Relaxed surfaces of HfTa3N6 (P21/m)

Miller indices refer to the conventional cell with roughly a = 8.6 Å, b = 3.1 Å, c = 8.7 Å, beta = 108.0°. A slab's termination, or an adsorbate's site, needn't be the most stable one. Unless it was free, the lattice is the bulk crystal's, which may come from another functional.

A (30-1) slab (6 Hf, 36 N and 18 Ta atoms), relaxed in r2SCAN:
60
Lattice="3.0755 0 0 0 24.8564 0 0 0 23.1625" pbc="T T F"
N 2.296 6.624 7.648
N 0.759 3.709 7.715
N 2.296 16.579 7.793
N 2.296 0.864 7.913
N 2.296 12.465 7.911
N 0.759 9.6 8.202
Ta 0.759 5.632 8.438
Ta 2.296 2.754 8.596
Ta 0.759 11.561 8.559
Hf 0.759 15.545 8.641
N 0.759 22.823 8.574
N 0.759 19.978 8.711
Ta 2.296 8.373 8.794
Hf 2.296 18.327 8.939
Ta 2.296 21.473 8.904
Ta 0.759 24.852 8.931
N 0.759 7.273 9.741
N 2.296 4.712 9.751
N 0.759 1.948 9.947
N 0.759 17.086 10.003
N 2.296 14.651 10.148
N 0.759 11.86 10.533
N 2.296 24.495 10.456
N 2.296 9.24 10.741
N 2.296 21.593 10.861
N 2.296 18.893 11.061
Ta 0.759 13.898 11.376
Ta 2.296 16.83 11.499
Ta 0.759 20.109 11.488
Hf 2.296 1.561 11.586
Ta 0.759 8.057 11.648
Hf 0.759 23.326 11.561
Ta 2.296 4.778 11.659
Ta 2.296 10.989 11.771
N 0.759 5.993 12.086
N 0.759 3.293 12.286
N 0.759 15.647 12.406
N 2.296 13.027 12.614
N 0.759 0.392 12.691
N 0.759 10.236 12.999
N 2.296 7.801 13.144
N 2.296 22.939 13.2
N 2.296 17.614 13.406
N 0.759 20.175 13.396
Ta 2.296 0.035 14.216
Ta 0.759 3.414 14.243
Hf 0.759 6.56 14.208
N 2.296 4.909 14.436
Ta 0.759 16.513 14.353
Hf 2.296 9.342 14.506
N 2.296 2.064 14.573
Ta 2.296 13.325 14.588
Ta 0.759 22.133 14.551
Ta 2.296 19.255 14.709
N 2.296 15.287 14.945
N 0.759 12.422 15.236
N 0.759 24.023 15.234
N 0.759 8.308 15.353
N 2.296 21.178 15.432
N 0.759 18.263 15.499

A (30-1) slab with H added as an adsorbate (1 H, 12 Hf, 72 N and 36 Ta atoms), relaxed in r2SCAN with the first 60 atoms held:
121
Lattice="6.151 0 0 0 24.8564 0 0 0 23.1625" pbc="T T F"
N 2.296 6.624 6.398
N 5.372 6.624 6.398
N 0.759 3.709 6.465
N 3.834 3.709 6.465
N 2.296 16.579 6.543
N 5.372 16.579 6.543
N 2.296 0.864 6.663
N 5.372 0.864 6.663
N 2.296 12.465 6.661
N 5.372 12.465 6.661
N 0.759 9.6 6.952
N 3.834 9.6 6.952
Ta 0.759 5.632 7.188
Ta 3.834 5.632 7.188
Ta 2.296 2.754 7.346
Ta 5.372 2.754 7.346
Ta 0.759 11.561 7.309
Ta 3.834 11.561 7.309
N 0.759 22.823 7.324
N 3.834 22.823 7.324
Hf 0.759 15.545 7.391
Hf 3.834 15.545 7.391
Ta 2.296 8.373 7.544
Ta 5.372 8.373 7.544
N 0.759 19.978 7.461
N 3.834 19.978 7.461
Hf 2.296 18.327 7.689
Hf 5.372 18.327 7.689
Ta 2.296 21.473 7.654
Ta 5.372 21.473 7.654
Ta 0.759 24.852 7.681
Ta 3.834 24.852 7.681
N 2.296 4.712 8.501
N 5.372 4.712 8.501
N 0.759 7.273 8.491
N 3.834 7.273 8.491
N 0.759 1.948 8.697
N 3.834 1.948 8.697
N 0.759 17.086 8.753
N 3.834 17.086 8.753
N 2.296 14.651 8.898
N 5.372 14.651 8.898
N 2.296 24.495 9.206
N 5.372 24.495 9.206
N 0.759 11.86 9.283
N 3.834 11.86 9.283
N 2.296 9.24 9.491
N 5.372 9.24 9.491
N 2.296 21.593 9.611
N 5.372 21.593 9.611
N 2.296 18.893 9.811
N 5.372 18.893 9.811
Ta 0.759 13.898 10.126
Ta 3.834 13.898 10.126
Ta 2.296 16.83 10.249
Ta 5.372 16.83 10.249
Ta 0.759 20.109 10.238
Ta 3.834 20.109 10.238
Hf 0.759 23.326 10.311
Hf 3.834 23.326 10.311
Hf 2.297 1.562 10.335
Hf 5.372 1.562 10.334
Ta 2.299 4.766 10.406
Ta 5.369 4.766 10.406
Ta 3.834 8.048 10.39
Ta 0.759 8.061 10.391
Ta 2.294 11.002 10.523
Ta 5.374 11.002 10.523
N 0.759 5.998 10.849
N 3.834 5.991 10.846
N 0.759 3.29 11.032
N 3.834 3.296 11.037
N 0.759 15.651 11.156
N 3.834 15.652 11.157
N 0.759 0.392 11.439
N 3.834 0.391 11.439
N 2.296 13.028 11.369
N 5.372 13.028 11.369
N 0.759 10.202 11.753
N 3.835 10.259 11.783
N 2.292 7.798 11.902
N 5.378 7.798 11.902
N 2.297 22.936 11.948
N 5.372 22.936 11.948
N 0.759 20.174 12.145
N 3.834 20.177 12.145
N 2.297 17.616 12.154
N 5.371 17.616 12.155
Hf 0.759 6.468 12.92
Ta 2.297 0.037 12.975
Ta 5.372 0.038 12.974
Ta 0.759 3.398 12.989
Ta 3.835 3.42 12.995
Hf 3.834 6.564 12.97
Ta 0.759 16.517 13.101
Ta 3.834 16.516 13.101
N 2.296 4.91 13.204
N 5.373 4.91 13.204
Hf 2.335 9.384 13.17
Hf 5.335 9.383 13.17
N 2.3 2.051 13.335
N 5.369 2.051 13.337
Ta 2.295 13.331 13.342
Ta 5.373 13.331 13.341
Ta 0.759 22.135 13.296
Ta 3.834 22.132 13.294
Ta 2.296 19.258 13.46
Ta 5.373 19.258 13.46
N 2.296 15.292 13.698
N 5.372 15.293 13.698
N 0.758 12.425 13.993
N 3.834 12.438 14
N 0.759 24.027 13.984
N 3.834 24.025 13.984
N 3.835 8.331 14.106
N 0.759 8.333 14.201
N 0.759 18.265 14.249
N 3.834 18.266 14.249
N 2.296 21.179 14.18
N 5.372 21.179 14.18
H 0.765 8.136 15.198

A (30-1) slab with H added as an adsorbate (1 H, 12 Hf, 72 N and 36 Ta atoms), relaxed in r2SCAN with the first 60 atoms held:
121
Lattice="6.151 0 0 0 24.8564 0 0 0 23.1625" pbc="T T F"
N 2.296 6.624 6.398
N 5.372 6.624 6.398
N 0.759 3.709 6.465
N 3.834 3.709 6.465
N 2.296 16.579 6.543
N 5.372 16.579 6.543
N 2.296 0.864 6.663
N 5.372 0.864 6.663
N 2.296 12.465 6.661
N 5.372 12.465 6.661
N 0.759 9.6 6.952
N 3.834 9.6 6.952
Ta 0.759 5.632 7.188
Ta 3.834 5.632 7.188
Ta 2.296 2.754 7.346
Ta 5.372 2.754 7.346
Ta 0.759 11.561 7.309
Ta 3.834 11.561 7.309
N 0.759 22.823 7.324
N 3.834 22.823 7.324
Hf 0.759 15.545 7.391
Hf 3.834 15.545 7.391
Ta 2.296 8.373 7.544
Ta 5.372 8.373 7.544
N 0.759 19.978 7.461
N 3.834 19.978 7.461
Hf 2.296 18.327 7.689
Hf 5.372 18.327 7.689
Ta 2.296 21.473 7.654
Ta 5.372 21.473 7.654
Ta 0.759 24.852 7.681
Ta 3.834 24.852 7.681
N 2.296 4.712 8.501
N 5.372 4.712 8.501
N 0.759 7.273 8.491
N 3.834 7.273 8.491
N 0.759 1.948 8.697
N 3.834 1.948 8.697
N 0.759 17.086 8.753
N 3.834 17.086 8.753
N 2.296 14.651 8.898
N 5.372 14.651 8.898
N 2.296 24.495 9.206
N 5.372 24.495 9.206
N 0.759 11.86 9.283
N 3.834 11.86 9.283
N 2.296 9.24 9.491
N 5.372 9.24 9.491
N 2.296 21.593 9.611
N 5.372 21.593 9.611
N 2.296 18.893 9.811
N 5.372 18.893 9.811
Ta 0.759 13.898 10.126
Ta 3.834 13.898 10.126
Ta 2.296 16.83 10.249
Ta 5.372 16.83 10.249
Ta 0.759 20.109 10.238
Ta 3.834 20.109 10.238
Hf 0.759 23.326 10.311
Hf 3.834 23.326 10.311
Hf 2.283 1.588 10.355
Hf 5.386 1.588 10.355
Ta 2.261 4.75 10.424
Ta 5.407 4.75 10.424
Ta 3.834 8.046 10.378
Ta 0.759 8.069 10.398
Ta 2.298 10.989 10.523
Ta 5.371 10.989 10.523
N 0.759 6.011 10.811
N 3.834 5.988 10.789
N 0.759 3.305 10.97
N 3.834 3.268 11.024
N 0.759 15.644 11.155
N 3.834 15.644 11.155
N 0.759 0.381 11.439
N 3.834 0.381 11.443
N 2.297 13.023 11.365
N 5.372 13.023 11.365
N 0.759 10.234 11.745
N 3.834 10.245 11.752
N 2.298 7.801 11.874
N 5.37 7.801 11.874
N 2.297 22.932 11.95
N 5.371 22.932 11.95
N 0.759 20.169 12.146
N 3.834 20.169 12.146
N 2.297 17.609 12.154
N 5.372 17.609 12.154
Hf 0.759 6.531 12.937
Hf 3.834 6.553 12.907
Ta 2.3 0.008 12.958
Ta 5.368 0.008 12.958
Ta 3.834 3.446 12.962
N 2.331 4.898 13.074
N 5.338 4.898 13.074
Ta 0.759 16.505 13.102
Ta 3.834 16.505 13.102
N 2.303 2.047 13.289
N 5.365 2.047 13.289
Ta 0.759 3.33 13.252
Hf 2.297 9.33 13.254
Hf 5.372 9.33 13.254
Ta 2.296 13.317 13.339
Ta 5.372 13.317 13.339
Ta 0.759 22.118 13.305
Ta 3.834 22.116 13.302
Ta 2.297 19.244 13.459
Ta 5.372 19.244 13.459
N 2.296 15.282 13.692
N 5.372 15.282 13.692
N 0.759 12.411 13.984
N 3.834 12.416 13.986
N 0.759 24.004 13.98
N 3.834 24.006 13.985
N 0.759 8.284 14.081
N 3.834 8.296 14.082
N 0.759 18.254 14.249
N 3.834 18.253 14.249
N 2.297 21.167 14.183
N 5.372 21.167 14.183
H 0.759 3.844 14.975
